Relaxed point defects in Te2Sb2O12Na2FH (Imm2)

Each is one defect in a periodic cell, named by the atoms that it adds and removes. Nearby atoms may have rearranged, and its site needn't be the most stable one. Unless it was free, the lattice is the bulk crystal's, which may come from another functional.

Te in place of one Na atom (F4H4Na7O48Sb8Te9, charge +3), loosely relaxed in r2SCAN:
80
Lattice="-7.1696 7.2586 0 -7.1696 -7.2586 0 -7.1696 0 10.117" pbc="T T T"
Te -7.168 -1.797 0.003
O -14.344 0.004 0.719
O -7.169 -0.003 0.769
O -12.975 -2.196 1.242
O -8.565 2.194 1.209
O -5.774 2.195 1.209
O -8.542 5.059 1.236
O -8.546 -5.063 1.257
O -8.536 -2.163 1.275
O -5.804 -2.164 1.278
O -12.97 2.192 1.263
O -10.789 -3.642 1.68
H -14.341 0.003 1.697
O -10.722 3.611 1.681
H -7.168 0.036 2.337
Sb -9.045 -3.597 2.46
Sb -8.944 3.61 2.521
Sb -5.397 3.611 2.522
Sb -12.467 3.659 2.462
F -7.169 0.061 3.317
O -7.172 -3.763 3.36
O -7.171 3.546 3.365
O -9.35 -2.25 3.842
O -4.99 -2.252 3.845
O -12.156 -2.245 3.847
F -14.34 0.428 3.802
O -9.514 2.171 3.755
O -4.827 2.17 3.755
O -9.357 5.015 3.844
O -9.165 -5.045 3.921
O -12.346 2.214 3.924
O -10.818 -0.013 4.367
O -3.523 -0.013 4.367
Te -14.345 2.036 4.786
Na -7.166 -1.512 4.91
Na -7.172 1.684 4.921
Te -10.759 -5.494 5.092
Na -14.339 -1.833 5.055
Te -10.764 -1.825 5.061
Te -10.752 1.765 5.092
Te -10.745 5.435 5.063
O -10.701 -3.667 5.798
O -10.804 3.592 5.799
O -12.161 -5.82 6.295
O -16.523 -1.49 6.311
O -12.152 -1.491 6.312
O -9.339 -1.434 6.258
O -16.447 1.411 6.252
O -12.228 1.412 6.256
O -9.346 1.438 6.292
O -12.17 5.823 6.261
O -14.338 -0.005 6.75
O -7.169 0.015 6.783
H -10.734 -3.643 7.419
H -10.769 3.615 7.418
Sb -16.123 -0.041 7.593
Sb -12.554 -0.041 7.593
Sb -8.949 -0.012 7.587
Sb -5.39 -0.012 7.589
O -17.928 0.009 8.344
O -10.748 0.008 8.344
F -10.736 -3.64 8.391
F -10.766 3.618 8.39
O -12.945 -5.853 8.924
O -15.739 -1.434 8.917
O -12.935 -1.434 8.918
O -8.56 -1.422 8.91
O -15.728 1.383 8.888
O -12.949 1.381 8.89
O -8.562 1.408 8.92
O -12.948 5.838 8.914
O -14.337 3.574 9.345
O -14.337 -3.584 9.404
Na -17.953 -1.937 9.928
Na -10.722 -1.939 9.93
Na -17.878 1.919 9.931
Na -10.797 1.92 9.931
Te -14.34 -5.342 10.073
Te -14.339 1.797 10.101
Te -14.341 5.318 10.065

Te in place of one Sb atom (F4H4Na8O48Sb7Te9, charge +1), loosely relaxed in r2SCAN:
80
Lattice="-7.1696 7.2586 0 -7.1696 -7.2586 0 -7.1696 0 10.117" pbc="T T T"
O -7.141 0 0.73
O -14.354 0 0.753
O -8.583 -5.054 1.222
O -12.945 -2.186 1.236
O -8.574 -2.173 1.232
O -5.746 -2.19 1.194
O -12.944 2.187 1.234
O -8.574 2.173 1.233
O -5.747 2.192 1.194
O -8.584 5.054 1.221
O -10.757 -3.608 1.72
O -10.757 3.609 1.722
H -14.347 0.001 2.321
H -7.147 0 2.318
Sb -12.539 -3.63 2.523
Sb -8.972 -3.619 2.524
Sb -5.371 -3.63 2.521
Sb -8.97 3.619 2.524
O -7.169 -3.611 3.302
F -14.346 0.001 3.302
F -7.153 0 3.294
O -7.169 3.612 3.303
O -9.358 -5.031 3.846
O -9.362 -2.198 3.841
O -4.968 -2.21 3.832
O -9.363 2.196 3.839
O -4.971 2.207 3.831
O -9.359 5.03 3.847
O -12.166 -2.217 3.874
O -12.166 2.217 3.874
O -10.789 0 4.387
O -3.572 0.001 4.363
Na -14.36 -1.696 4.856
Na -7.15 -1.679 4.878
Na -14.363 1.697 4.858
Na -7.153 1.677 4.879
Te -10.751 -5.459 5.053
Te -10.751 -1.804 5.056
Te -10.75 1.803 5.056
Te -10.75 5.462 5.055
O -10.767 -3.619 5.825
O -10.764 3.62 5.823
O -12.146 -5.816 6.294
O -16.497 -1.435 6.283
O -12.181 -1.41 6.327
O -9.375 -1.442 6.308
O -16.5 1.437 6.285
O -12.178 1.414 6.331
O -9.371 1.442 6.306
O -12.145 5.816 6.294
O -14.299 0.004 6.805
O -7.17 -0.002 6.759
H -10.759 -3.631 7.395
H -10.759 3.632 7.392
Sb -16.146 0 7.587
Te -12.555 0 7.583
Sb -8.944 0 7.576
Sb -5.387 -0.001 7.58
O -10.803 0 8.348
F -10.763 -3.632 8.375
O -17.932 -0.001 8.386
F -10.764 3.632 8.372
O -12.968 -5.841 8.889
O -15.718 -1.418 8.883
O -12.935 -1.393 8.854
O -8.586 -1.412 8.901
O -15.719 1.416 8.885
O -12.935 1.389 8.858
O -8.587 1.411 8.902
O -12.966 5.838 8.889
O -14.335 -3.622 9.409
O -14.336 3.621 9.409
Na -10.723 -1.982 9.978
Na -17.942 -1.942 9.957
Na -17.945 1.938 9.957
Na -10.742 1.974 9.965
Te -14.348 -5.43 10.116
Te -14.347 -1.832 10.115
Te -14.348 1.832 10.116
Te -14.347 5.43 10.115

Sb in place of one F atom (F3H4Na8O48Sb9Te8, charge +2), loosely relaxed in r2SCAN:
80
Lattice="-7.1696 7.2586 0 -7.1696 -7.2586 0 -7.1696 0 10.117" pbc="T T T"
O -14.469 0.001 0.735
O -7.156 0 0.754
O -12.923 -2.177 1.217
O -8.578 -2.188 1.212
O -5.763 -2.202 1.215
O -12.923 2.178 1.215
O -8.578 2.19 1.21
O -5.763 2.203 1.214
O -8.516 -5.146 1.319
O -8.516 5.147 1.32
O -10.735 -3.639 1.711
O -10.736 3.64 1.709
H -7.146 0 2.316
Sb -1.863 0.001 2.295
Sb -12.534 -3.623 2.514
Sb -8.956 -3.581 2.526
Sb -12.533 3.622 2.514
Sb -8.958 3.58 2.526
O -7.165 -3.624 3.319
H -14.86 -0.001 3.332
F -7.15 0 3.297
O -7.166 3.621 3.319
O -9.367 -5.144 3.733
O -9.367 5.14 3.735
O -4.949 -2.201 3.813
O -4.948 2.198 3.812
O -12.15 -2.223 3.854
O -9.352 -2.22 3.86
O -12.151 2.219 3.852
O -9.352 2.216 3.857
O -10.764 -0.001 4.347
O -3.473 -0.001 4.317
Na -7.17 -1.64 4.875
Na -7.171 1.64 4.874
Te -10.752 -5.44 5.059
Te -10.752 -1.783 5.058
Te -10.752 1.783 5.056
Te -10.752 5.436 5.058
Na -14.27 -1.914 5.175
Na -14.269 1.913 5.175
O -10.706 -3.635 5.783
O -10.707 3.634 5.785
O -12.161 -5.838 6.247
O -12.159 5.839 6.247
O -12.146 -1.457 6.305
O -16.499 -1.448 6.259
O -9.351 -1.436 6.291
O -16.498 1.449 6.259
O -9.351 1.435 6.29
O -12.145 1.457 6.305
O -14.326 0 6.762
O -7.168 0 6.79
H -10.708 -3.663 7.369
H -10.708 3.661 7.369
Sb -16.113 0 7.568
Sb -12.542 0 7.583
Sb -8.955 0 7.59
Sb -5.374 0 7.563
F -10.74 -3.692 8.345
O -17.914 0 8.332
F -10.74 3.692 8.345
O -10.751 0 8.386
O -12.923 -5.854 8.891
O -15.722 -1.413 8.888
O -12.953 -1.429 8.881
O -8.569 -1.434 8.912
O -15.721 1.412 8.888
O -12.953 1.428 8.882
O -8.57 1.432 8.913
O -12.922 5.852 8.891
O -14.384 -3.629 9.43
O -14.384 3.629 9.431
Na -10.826 -2.019 9.84
Na -10.826 2.019 9.84
Na -17.895 -1.918 9.951
Na -17.896 1.917 9.95
Te -14.305 -5.414 10.078
Te -14.335 -1.818 10.11
Te -14.335 1.817 10.11
Te -14.305 5.414 10.079

Sb in place of one F atom (F3H4Na8O48Sb9Te8, charge +4), loosely relaxed in r2SCAN:
80
Lattice="-7.1696 7.2586 0 -7.1696 -7.2586 0 -7.1696 0 10.117" pbc="T T T"
Te -7.159 -1.792 0.007
Te -7.16 1.793 0.006
O -14.297 0.001 0.789
O -7.153 0.001 0.788
O -8.57 -5.122 1.238
O -12.962 -2.153 1.247
O -8.571 -2.185 1.224
O -12.961 2.155 1.245
O -8.572 2.188 1.221
O -8.57 5.127 1.243
O -5.779 -2.21 1.259
O -5.781 2.212 1.257
H -13.535 0.002 1.404
O -10.754 -3.66 1.745
O -10.754 3.663 1.746
H -7.193 0 2.372
Sb -12.554 -3.594 2.535
Sb -8.948 -3.622 2.479
Sb -12.554 3.594 2.536
Sb -8.948 3.621 2.48
Sb -2.677 -0.004 2.671
O -7.192 -3.711 3.343
F -7.177 -0.001 3.348
O -7.193 3.708 3.343
O -9.463 -5.381 3.647
O -9.464 5.377 3.649
O -9.348 -2.371 3.915
O -12.147 -2.193 3.863
O -4.973 -2.242 3.867
O -12.146 2.189 3.86
O -4.972 2.237 3.862
O -9.349 2.363 3.911
O -10.671 -0.002 4.287
O -3.746 -0.002 4.375
Na -7.215 -1.648 4.913
Na -7.215 1.646 4.913
Te -10.739 -1.76 5.049
Te -10.738 1.757 5.049
Te -10.828 -5.363 5.169
Te -10.828 5.361 5.17
Na -14.216 -1.996 5.316
Na -14.217 1.993 5.313
O -10.717 -3.602 5.842
O -10.712 3.6 5.841
O -16.515 -1.413 6.22
O -16.515 1.414 6.22
O -12.21 -5.815 6.317
O -12.123 -1.429 6.301
O -9.336 -1.436 6.279
O -12.123 1.43 6.3
O -9.335 1.435 6.278
O -12.208 5.813 6.32
O -14.331 0 6.777
O -7.168 -0.002 6.809
H -10.686 -3.642 7.439
H -10.681 3.64 7.439
Sb -19.741 -0.001 7.627
Sb -16.111 0 7.596
Sb -12.537 0 7.605
Sb -8.957 -0.001 7.583
O -17.921 0 8.332
F -10.695 -3.719 8.404
O -10.738 0 8.39
F -10.693 3.719 8.404
O -12.92 -5.834 8.93
O -15.722 -1.411 8.899
O -12.934 -1.42 8.91
O -8.555 -1.394 8.933
O -15.721 1.411 8.898
O -12.934 1.42 8.91
O -8.553 1.393 8.932
O -12.92 5.833 8.931
O -14.355 -3.582 9.392
O -14.357 3.584 9.393
Na -10.805 -2.037 9.813
Na -10.804 2.036 9.813
Na -17.874 -1.9 9.975
Na -17.874 1.9 9.975
Te -14.331 -5.333 10.059
Te -14.331 5.334 10.06

Sb in place of one F atom (F3H4Na8O48Sb9Te8, charge +3, atomic moments summing to 0.4 μB), relaxed in r2SCAN:
80
Lattice="-7.1696 7.2586 0 -7.1696 -7.2586 0 -7.1696 0 10.117" pbc="T T T"
Te -7.176 -1.79 0
Te -7.176 1.79 0
O -14.261 0 0.767
O -7.159 0 0.786
O -12.957 -2.171 1.235
O -8.589 -2.18 1.211
O -5.788 -2.222 1.225
O -12.957 2.172 1.234
O -8.589 2.182 1.209
O -5.788 2.223 1.224
O -8.537 -5.105 1.28
O -8.537 5.106 1.282
H -13.488 -0.001 1.367
O -10.76 -3.634 1.734
O -10.76 3.635 1.734
H -7.171 0 2.36
Sb -12.553 -3.621 2.537
Sb -8.968 -3.582 2.51
Sb -12.554 3.621 2.537
Sb -8.967 3.582 2.51
Sb -2.057 0.004 2.761
O -7.19 -3.645 3.337
F -7.179 -0.001 3.337
O -7.189 3.642 3.337
O -9.427 -5.167 3.737
O -9.427 5.163 3.74
O -4.981 -2.206 3.849
O -4.981 2.203 3.846
O -9.363 -2.263 3.889
O -12.169 -2.209 3.863
O -12.168 2.207 3.862
O -9.364 2.259 3.885
O -10.748 -0.001 4.329
O -3.507 -0.001 4.354
Na -7.205 -1.641 4.905
Na -7.206 1.64 4.904
Te -10.805 -5.387 5.122
Te -10.764 -1.773 5.061
Te -10.763 1.77 5.061
Te -10.803 5.386 5.122
Na -14.267 -1.977 5.268
Na -14.265 1.978 5.27
O -10.742 -3.61 5.827
O -10.742 3.609 5.827
O -12.202 -5.844 6.274
O -16.528 -1.45 6.266
O -12.156 -1.443 6.306
O -9.363 -1.439 6.298
O -12.155 1.443 6.306
O -9.361 1.438 6.298
O -16.529 1.45 6.266
O -12.2 5.844 6.274
O -14.348 0.001 6.771
O -7.187 -0.001 6.815
H -10.719 -3.609 7.431
H -10.717 3.608 7.429
Sb -16.132 0 7.582
Sb -12.557 0 7.596
Sb -8.977 -0.001 7.594
Sb -5.405 0 7.605
O -17.938 0 8.345
F -10.727 -3.636 8.401
O -10.76 -0.001 8.391
F -10.726 3.635 8.4
O -12.94 -5.823 8.905
O -15.738 -1.402 8.899
O -12.955 -1.416 8.902
O -15.737 1.401 8.899
O -12.955 1.414 8.903
O -12.939 5.822 8.905
O -8.574 -1.385 8.963
O -8.574 1.381 8.965
O -14.387 -3.578 9.372
O -14.386 3.578 9.371
Na -10.823 -1.965 9.913
Na -17.883 -1.944 9.942
Na -17.882 1.943 9.944
Na -10.823 1.965 9.912
Te -14.333 -5.318 10.059
Te -14.333 5.318 10.059

Sb in place of one O atom (F4H4Na8O47Sb9Te8, charge +1), loosely relaxed in r2SCAN:
80
Lattice="-7.1696 7.2586 0 -7.1696 -7.2586 0 -7.1696 0 10.117" pbc="T T T"
Te -7.176 1.848 0.002
O -7.221 0.015 0.73
O -8.627 -2.182 1.207
O -5.797 -2.13 1.243
O -12.826 2.238 1.233
O -8.61 2.231 1.193
O -5.78 2.149 1.268
O -8.598 -5.237 1.426
O -12.744 -2.055 1.395
O -8.629 5.285 1.402
O -10.755 -3.724 1.714
O -10.752 3.729 1.707
H -12.706 -1.345 2.05
H -7.211 0.016 2.271
Sb -8.958 -3.628 2.485
Sb -5.377 -3.606 2.498
Sb -5.35 3.565 2.545
Sb -8.974 3.669 2.475
Sb -2.216 0.01 2.586
O -7.183 -3.605 3.318
F -7.207 0.026 3.26
O -7.174 3.671 3.277
F -14.836 -0.007 3.501
O -9.423 -5.175 3.774
O -9.411 -2.269 3.817
O -4.952 -2.182 3.818
O -9.392 2.317 3.83
O -9.411 5.215 3.772
O -12.173 -2.234 3.864
O -4.974 2.185 3.869
O -12.177 2.261 3.865
O -10.808 0.016 4.256
O -3.487 0.019 4.362
Na -7.203 -1.63 4.853
Na -7.224 1.658 4.887
Te -10.768 -1.749 5.029
Na -14.266 1.786 5.029
Te -10.777 1.793 5.019
Te -10.767 -5.379 5.132
Na -14.299 -1.769 5.073
Te -10.789 5.411 5.111
O -10.724 -3.587 5.813
O -10.738 3.631 5.815
O -9.342 -1.36 6.177
O -9.366 1.436 6.206
O -12.198 5.899 6.21
O -12.17 -5.824 6.251
O -16.528 -1.422 6.278
O -12.158 -1.417 6.276
O -12.158 1.445 6.281
O -16.497 1.472 6.28
O -14.342 0.016 6.754
O -7.177 0.026 6.771
H -10.724 -3.604 7.379
H -10.713 3.632 7.358
Sb -12.557 -7.232 7.584
Sb -16.108 0.023 7.591
Sb -12.568 0.014 7.587
Sb -8.983 0.029 7.551
O -17.895 0.023 8.325
F -10.728 3.663 8.336
F -10.739 -3.646 8.353
O -10.792 -0.012 8.351
O -8.669 -1.547 8.698
O -12.851 5.764 8.746
O -12.839 -5.719 8.752
O -8.653 1.44 8.819
O -15.73 -1.417 8.873
O -12.988 -1.434 8.868
O -15.706 1.493 8.852
O -12.956 1.456 8.892
O -14.43 -3.676 9.52
O -14.253 3.723 9.638
Na -10.854 -1.995 9.832
Na -10.767 2.005 9.809
Na -17.876 -1.944 9.87
Na -17.923 1.974 9.936
Te -14.392 5.606 9.953
Te -14.268 -5.53 10.079
Te -14.361 -1.844 10.111

Sb in place of one O atom (F4H4Na8O47Sb9Te8, charge +3), loosely relaxed in r2SCAN:
80
Lattice="-7.1696 7.2586 0 -7.1696 -7.2586 0 -7.1696 0 10.117" pbc="T T T"
Te -7.11 -5.167 0
O -7.154 0.032 0.752
O -14.432 -0.035 0.866
O -5.754 -2.238 1.138
O -8.753 -5.007 1.15
O -8.545 -2.137 1.237
O -8.57 2.216 1.179
O -5.76 2.171 1.211
O -8.669 5.049 1.176
O -13.064 -2.093 1.397
H -15.212 0.004 1.456
O -10.839 -3.469 1.713
O -10.837 3.512 1.668
H -7.188 0.026 2.362
Sb -9.028 -3.615 2.461
Sb -9.002 3.62 2.49
Sb -5.428 3.562 2.506
Sb -5.383 -3.508 2.56
Sb -12.211 -0.274 2.657
O -7.182 -3.763 3.215
F -7.191 0.019 3.336
O -7.206 3.658 3.322
O -12.069 -2.074 3.727
F -13.851 -0.096 3.668
O -12.126 2.104 3.67
O -9.419 -5.02 3.795
O -9.339 -2.204 3.845
O -9.387 2.192 3.796
O -9.469 5.043 3.775
O -12.189 -4.965 3.901
O -5.061 -2.187 3.906
O -10.851 -0.006 4.304
O -3.629 0.022 4.311
Na -7.161 1.683 4.919
Te -10.755 -5.463 5.042
Na -7.158 -1.6 4.986
Na -14.415 1.75 5.008
Na -14.428 -1.833 5.145
Te -10.66 -1.841 5.147
Te -10.745 1.881 5.064
Te -10.775 5.523 5.066
O -10.761 -3.617 5.813
O -10.816 3.667 5.768
O -16.504 -1.416 6.247
O -16.488 1.463 6.231
O -12.179 1.464 6.209
O -9.34 1.455 6.234
O -12.125 -5.776 6.294
O -12.109 -1.419 6.273
O -9.267 -1.348 6.27
O -12.143 5.856 6.338
O -14.311 0 6.755
O -7.134 0.059 6.805
H -10.8 -3.593 7.395
H -10.814 3.635 7.367
Sb -16.103 0.045 7.542
Sb -12.523 -7.188 7.626
Sb -12.53 0.049 7.567
Sb -8.907 0.091 7.613
O -17.88 0.031 8.349
O -10.72 0.083 8.331
F -10.772 3.602 8.335
F -10.763 -3.536 8.365
O -15.678 1.495 8.82
O -8.574 -1.39 8.876
O -15.755 -1.31 8.899
O -12.926 -1.333 8.897
O -12.919 1.469 8.869
O -8.447 1.472 8.917
O -12.835 -5.801 8.969
O -12.938 5.968 9.045
O -14.426 -3.465 9.241
O -14.223 3.655 9.432
Na -17.843 -1.977 9.783
Na -17.758 2.013 9.767
Na -10.802 -1.887 9.905
Na -10.74 1.969 9.925
Te -14.359 -1.75 10.068
Te -14.322 1.83 10.079
Te -14.396 5.408 10.091

Sb in place of one O atom (F4H4Na8O47Sb9Te8, charge +5), loosely relaxed in r2SCAN:
80
Lattice="-7.1696 7.2586 0 -7.1696 -7.2586 0 -7.1696 0 10.117" pbc="T T T"
O -6.566 -3.678 0.011
Te -7.128 -1.664 0.105
O -7.331 0.123 0.77
O -14.275 0.314 0.933
O -8.811 -5.024 0.965
O -8.645 2.345 1.071
O -5.826 2.263 1.124
O -8.601 -2.188 1.196
O -8.606 5.167 1.203
O -13.066 -2.072 1.37
O -5.822 -1.803 1.501
H -14.993 0.328 1.602
O -10.877 3.656 1.594
O -10.848 -3.549 1.689
Sb -9.043 -3.662 2.439
Sb -5.373 -3.392 2.549
H -7.26 0.095 2.454
Sb -5.444 3.552 2.515
Sb -9.021 3.668 2.466
Sb -12.117 -0.241 2.645
O -7.156 -3.988 2.964
O -7.226 3.665 3.304
F -7.254 0.064 3.417
F -13.794 -0.108 3.606
O -12.113 2.107 3.579
O -9.425 -5.114 3.719
O -12.037 -2.101 3.693
O -9.436 2.197 3.696
O -9.534 5.062 3.748
O -9.294 -2.271 3.847
O -5.036 2.268 3.91
O -12.316 4.964 4.077
O -10.826 -0.049 4.282
O -3.737 -0.036 4.339
Na -7.175 1.737 4.932
Te -10.757 -5.519 5.034
Na -7.173 -1.578 5.022
Na -14.397 1.693 4.995
Te -10.771 1.867 4.994
Te -10.653 -1.907 5.127
Na -14.439 -1.827 5.076
Te -10.791 5.473 5.11
O -10.711 -3.682 5.795
O -10.759 3.613 5.78
O -9.316 1.357 6.059
O -16.483 1.342 6.189
O -12.175 1.401 6.162
O -16.498 -1.494 6.266
O -12.087 -1.491 6.276
O -9.259 -1.463 6.296
O -12.105 -5.783 6.362
O -12.121 5.78 6.42
O -14.31 -0.083 6.753
O -7.126 0.029 6.828
H -10.685 -3.575 7.412
H -10.865 3.594 7.381
Sb -12.54 -0.012 7.549
Sb -8.958 0.072 7.483
Sb -16.098 -0.054 7.556
Sb -19.674 0.019 7.621
O -10.728 0.091 8.295
F -10.633 -3.445 8.37
O -17.879 -0.012 8.41
F -10.868 3.597 8.351
O -8.567 1.763 8.509
O -15.732 1.439 8.783
O -12.981 1.415 8.845
O -15.607 -1.521 8.856
O -12.877 -1.371 9
O -12.91 5.935 9.049
O -12.951 -5.869 9.065
O -8.525 -1.027 9.073
O -14.355 3.673 9.274
Na -17.788 2.073 9.734
Na -17.792 -2.009 9.804
Te -14.55 -5.335 9.891
Na -10.948 1.974 9.905
Na -10.731 -1.786 9.96
Te -14.391 1.864 10.019
Te -14.364 5.361 10.065

Sb in place of one O atom (F4H4Na8O47Sb9Te8, charge -1), loosely relaxed in r2SCAN:
80
Lattice="-7.1696 7.2586 0 -7.1696 -7.2586 0 -7.1696 0 10.117" pbc="T T T"
O -7.174 -0.012 0.693
O -12.869 -2.217 1.228
O -8.592 -2.168 1.185
O -5.773 -2.164 1.22
O -8.597 2.14 1.201
O -5.793 2.15 1.249
O -8.667 -5.079 1.264
O -12.863 2.209 1.262
O -8.654 5.105 1.284
O -10.76 -3.639 1.705
O -10.755 3.623 1.704
H -7.159 -0.001 2.181
Sb -2.216 -0.217 2.309
Sb -8.974 -3.602 2.48
Sb -5.375 -3.62 2.498
Sb -8.971 3.577 2.47
Sb -5.373 3.633 2.494
H -14.716 -0.002 3.238
F -7.169 0.017 3.184
O -7.183 -3.586 3.299
O -7.19 3.628 3.295
O -9.431 5.143 3.705
O -9.38 -5.064 3.794
O -9.389 -2.195 3.781
O -4.963 -2.181 3.799
O -9.368 2.25 3.845
O -4.967 2.218 3.831
O -12.159 -2.265 3.881
F -13.905 0.041 3.926
O -12.154 2.306 3.905
O -10.801 0.022 4.289
O -3.482 0.014 4.301
Na -7.192 -1.603 4.794
Na -7.171 1.634 4.825
Te -10.756 -1.763 5.014
Te -10.765 1.792 5.044
Te -10.739 -5.401 5.059
Na -14.226 -1.809 5.092
Na -14.266 1.864 5.103
Te -10.768 5.444 5.052
O -10.689 -3.601 5.805
O -10.7 3.652 5.799
O -12.123 -5.831 6.239
O -16.492 -1.43 6.223
O -9.319 -1.368 6.158
O -9.359 1.429 6.235
O -12.175 5.891 6.178
O -12.124 -1.434 6.29
O -16.489 1.446 6.259
O -12.145 1.466 6.309
O -7.15 0.025 6.726
O -14.317 0.001 6.782
H -10.713 -3.617 7.35
H -10.677 3.627 7.364
Sb -16.099 -0.003 7.562
Sb -12.537 0.003 7.583
Sb -8.946 -0.008 7.557
Sb -5.371 0.001 7.563
F -10.748 -3.649 8.331
O -17.88 -0.026 8.311
O -10.764 -0.014 8.344
F -10.695 3.618 8.343
O -8.618 -1.539 8.703
O -12.824 5.7 8.697
O -12.836 -5.808 8.794
O -15.705 -1.46 8.83
O -8.615 1.452 8.773
O -12.947 -1.452 8.854
O -15.712 1.43 8.857
O -12.935 1.441 8.877
O -14.34 -3.689 9.469
O -14.378 3.657 9.49
Na -17.914 -1.979 9.922
Na -10.764 -1.967 9.861
Na -10.734 1.935 9.9
Na -17.938 1.953 9.918
Te -14.273 5.535 10.018
Te -14.312 -5.549 10.109
Te -14.333 -1.872 10.079
Te -14.332 1.839 10.094

Sb in place of one O atom (F4H4Na8O47Sb9Te8, charge +2, atomic moments summing to 0.9 μB), loosely relaxed in r2SCAN:
80
Lattice="-7.1696 7.2586 0 -7.1696 -7.2586 0 -7.1696 0 10.117" pbc="T T T"
O -7.192 0.041 0.733
O -8.603 -2.187 1.198
O -5.79 -2.161 1.227
O -12.88 2.205 1.209
O -8.601 2.214 1.192
O -5.77 2.188 1.241
O -8.547 -5.187 1.337
O -12.771 -2.057 1.378
O -8.619 5.245 1.377
O -10.746 -3.715 1.714
O -10.761 3.685 1.704
H -12.722 -1.324 2.02
H -7.197 0.036 2.291
Sb -8.954 -3.622 2.486
Sb -5.379 -3.62 2.503
Sb -8.968 3.641 2.47
Sb -2.257 -0.078 2.642
Sb -5.345 3.574 2.553
O -7.18 -3.626 3.314
F -7.193 0.028 3.275
O -7.173 3.672 3.278
F -14.851 -0.028 3.528
O -9.436 -5.193 3.731
O -9.434 5.214 3.747
O -9.396 -2.275 3.827
O -4.952 -2.195 3.82
O -12.161 2.235 3.837
O -9.37 2.314 3.848
O -12.165 -2.225 3.856
O -4.98 2.179 3.868
O -10.777 0.012 4.26
O -3.504 0.006 4.371
Na -7.204 -1.64 4.859
Na -7.22 1.657 4.896
Te -10.763 -1.752 5.028
Na -14.261 1.772 5.021
Te -10.768 1.782 5.016
Te -10.768 -5.378 5.128
Na -14.288 -1.782 5.094
Te -10.8 5.397 5.129
O -10.733 -3.589 5.806
O -10.732 3.616 5.813
O -9.341 -1.386 6.193
O -9.365 1.439 6.231
O -12.217 5.869 6.221
O -12.164 -5.831 6.265
O -16.535 -1.426 6.277
O -12.15 -1.408 6.276
O -16.489 1.476 6.257
O -12.164 1.451 6.26
O -14.345 0.014 6.757
O -7.178 0.035 6.79
H -10.747 -3.616 7.385
H -10.688 3.615 7.375
Sb -8.99 0.011 7.544
Sb -16.118 0.038 7.579
Sb -12.567 0.033 7.576
Sb -5.38 0.005 7.58
O -17.902 0.034 8.329
F -10.775 -3.667 8.356
O -10.787 0.023 8.351
F -10.688 3.643 8.35
O -8.671 -1.52 8.738
O -12.875 -5.771 8.813
O -15.706 1.508 8.848
O -12.866 5.775 8.783
O -15.734 -1.378 8.886
O -12.974 -1.396 8.877
O -8.632 1.411 8.875
O -12.963 1.49 8.872
O -14.405 -3.608 9.431
O -14.275 3.76 9.631
Na -10.853 -2.002 9.818
Na -10.802 1.993 9.837
Na -17.871 -1.951 9.868
Na -17.903 1.953 9.939
Te -14.306 -5.397 10.047
Te -14.398 5.634 9.989
Te -14.353 -1.785 10.111
Te -14.343 1.88 10.104

Sb in place of one O atom (F4H4Na8O47Sb9Te8, charge +4, atomic moments summing to 0.8 μB), loosely relaxed in r2SCAN:
80
Lattice="-7.1696 7.2586 0 -7.1696 -7.2586 0 -7.1696 0 10.117" pbc="T T T"
O -14.42 0.02 0.826
O -7.151 0.029 0.773
O -5.755 -2.321 1.103
O -8.713 -5.037 1.157
O -8.546 -2.166 1.226
O -8.56 2.239 1.179
O -5.749 2.169 1.204
O -8.636 5.08 1.199
O -13.041 -2.083 1.392
H -15.171 0.049 1.455
O -10.811 -3.52 1.703
O -10.823 3.549 1.687
H -7.198 0.037 2.391
Sb -9.011 -3.609 2.485
Sb -8.981 3.633 2.504
Sb -5.412 3.552 2.505
Sb -5.334 -3.446 2.622
Sb -12.192 -0.282 2.64
O -7.147 -3.81 3.159
O -7.186 3.667 3.325
F -7.198 0.022 3.362
F -13.833 -0.1 3.645
O -12.044 -2.082 3.698
O -12.116 2.134 3.667
O -9.4 -5.024 3.796
O -9.322 -2.197 3.841
O -9.379 2.198 3.796
O -9.472 5.05 3.788
O -12.18 -4.977 3.902
O -5.077 -2.115 3.944
O -10.849 -0.009 4.291
O -3.609 0.026 4.338
Na -7.159 1.699 4.931
Na -7.163 -1.584 5.012
Na -14.41 1.738 5.004
Te -10.75 -5.459 5.051
Na -14.427 -1.829 5.143
Te -10.666 -1.848 5.128
Te -10.743 1.881 5.056
Te -10.758 5.529 5.096
O -10.763 -3.619 5.803
O -10.821 3.665 5.767
O -9.341 1.414 6.206
O -16.489 1.473 6.245
O -12.175 1.455 6.199
O -12.129 -5.772 6.314
O -16.5 -1.422 6.283
O -12.115 -1.429 6.251
O -9.257 -1.4 6.257
O -12.128 5.849 6.369
O -14.323 -0.002 6.752
O -7.137 0.071 6.842
H -10.801 -3.595 7.399
H -10.84 3.633 7.378
Sb -12.515 -7.195 7.627
Sb -12.546 0.036 7.551
Sb -8.945 0.036 7.569
Sb -16.107 0.056 7.556
O -10.742 0.034 8.31
F -10.794 3.604 8.345
F -10.772 -3.54 8.367
O -17.89 0.069 8.381
O -15.681 1.497 8.834
O -8.584 1.495 8.829
O -8.571 -1.374 8.894
O -15.76 -1.313 8.91
O -12.94 -1.348 8.894
O -12.926 1.449 8.867
O -12.873 -5.769 9.002
O -12.927 5.987 9.057
O -14.437 -3.471 9.227
O -14.207 3.655 9.425
Na -17.841 -1.979 9.792
Na -17.736 2.04 9.795
Na -10.803 -1.891 9.903
Na -10.817 1.957 9.908
Te -14.42 -5.207 9.979
Te -14.358 -1.736 10.078
Te -14.318 1.83 10.081
Te -14.383 5.4 10.088
